Relaxed crystal structures

KGaAs2O7 (P-1), relaxed in r2SCAN:
{"group": "P-1", "cell": {"a": 6.294, "b": 6.379, "c": 8.195, "alpha": 96.21, "beta": 104.09, "gamma": 103.85}, "sites": [["K", "1a", 0, 0, 0], ["K", "1b", 0, 0, 0.5], ["Ga", "2i", 0.3757, 0.6928, 0.2241], ["As", "2i", 0.1735, 0.465, 0.8097], ["As", "2i", 0.483, 0.2458, 0.3343], ["O", "2i", 0.0914, 0.6971, 0.2803], ["O", "2i", 0.208, 0.6513, 0.9787], ["O", "2i", 0.2317, 0.615, 0.6475], ["O", "2i", 0.3109, 0.3767, 0.2227], ["O", "2i", 0.3341, 0.2894, 0.8301], ["O", "2i", 0.4281, 0.0028, 0.2129], ["O", "2i", 0.4476, 0.236, 0.5286]]}

GaAsO4 (P-421m), relaxed in r2SCAN:
{"group": "P-42_1m", "cell": {"a": 4.43, "c": 5.797}, "sites": [["Ga", "2c", 0, 0.5, 0.1225], ["As", "2c", 0, 0.5, 0.6254], ["O", "4e", 0.3108, 0.8108, 0.1431], ["O", "4e", 0.3031, 0.8031, 0.6122]]}

Ta2Ir2GaAs (I-42d), relaxed in r2SCAN:
{"group": "I-42d", "cell": {"a": 5.981, "c": 12.021}, "sites": [["Ga", "4a", 0, 0, 0], ["As", "4b", 0, 0, 0.5], ["Ta", "8c", 0, 0, 0.2455], ["Ir", "8d", 0.2561, 0.25, 0.125]]}

Ta2Co2GaAs (I-42d), relaxed in r2SCAN:
{"group": "I-42d", "cell": {"a": 5.659, "c": 11.354}, "sites": [["Ga", "4a", 0, 0, 0], ["As", "4b", 0, 0, 0.5], ["Ta", "8c", 0, 0, 0.2456], ["Co", "8d", 0.2611, 0.25, 0.125]]}

Ta2Fe3GaAs (R3m), relaxed in r2SCAN:
{"group": "R3m", "cell": {"a": 4.09, "c": 19.89}, "sites": [["Ga", "3a", 0, 0, 0], ["Fe", "3a", 0, 0, 0.1293], ["Ta", "3a", 0, 0, 0.2532], ["Fe", "3a", 0, 0, 0.3797], ["As", "3a", 0, 0, 0.5098], ["Fe", "3a", 0, 0, 0.6315], ["Ta", "3a", 0, 0, 0.7581]]}

Ta3Co3GaSiAs (C222), relaxed in r2SCAN:
{"group": "C222", "cell": {"a": 16.933, "b": 5.64, "c": 5.638}, "sites": [["Si", "2a", 0, 0, 0], ["Si", "2c", 0.5, 0, 0.5], ["Ta", "2b", 0, 0.5, 0], ["Ta", "2d", 0, 0, 0.5], ["Ga", "4e", 0.3335, 0, 0], ["As", "4f", 0.1671, 0, 0.5], ["Ta", "4e", 0.1668, 0, 0], ["Ta", "4f", 0.3363, 0, 0.5], ["Co", "8l", 0.0813, 0.2451, 0.2546], ["Co", "4k", 0.25, 0.25, 0.7388]]}

Ta2WCo3Ga2As (C222), relaxed in r2SCAN:
{"group": "C222", "cell": {"a": 16.938, "b": 5.638, "c": 5.636}, "sites": [["Ga", "2a", 0, 0, 0], ["Ga", "2c", 0.5, 0, 0.5], ["W", "2b", 0, 0.5, 0], ["W", "2d", 0, 0, 0.5], ["Ga", "4e", 0.3352, 0, 0], ["As", "4f", 0.1659, 0, 0.5], ["Ta", "4e", 0.1683, 0, 0], ["Ta", "4f", 0.335, 0, 0.5], ["Co", "8l", 0.0821, 0.2442, 0.2554], ["Co", "4k", 0.25, 0.25, 0.7393]]}

Ta3Co3GaSiAs (P212121), relaxed in r2SCAN:
{"group": "P2_12_12_1", "cell": {"a": 6.238, "b": 11.069, "c": 7.05}, "sites": [["Ta", "4a", 0.0211, 0.2515, 0.93], ["Ta", "4a", 0.0167, 0.5881, 0.9335], ["Ta", "4a", 0.022, 0.9103, 0.9299], ["Co", "4a", 0.14, 0.2506, 0.3221], ["Co", "4a", 0.1464, 0.5845, 0.3115], ["Co", "4a", 0.1355, 0.9127, 0.3076], ["Si", "4a", 0.7755, 0.2493, 0.3635], ["Ga", "4a", 0.7726, 0.5823, 0.3722], ["As", "4a", 0.7686, 0.9174, 0.3694]]}

Ta3Co3GaSiAs (C2221), relaxed in r2SCAN:
{"group": "C222_1", "cell": {"a": 16.94, "b": 5.637, "c": 5.638}, "sites": [["Ga", "4a", 0.0825, 0, 0], ["As", "4a", 0.4164, 0, 0], ["Si", "4a", 0.7509, 0, 0], ["Ta", "4a", 0.2469, 0, 0], ["Ta", "4a", 0.5864, 0, 0], ["Ta", "4a", 0.9167, 0, 0], ["Co", "4b", 0, 0.2611, 0.25], ["Co", "8c", 0.1688, 0.2551, 0.7443]]}
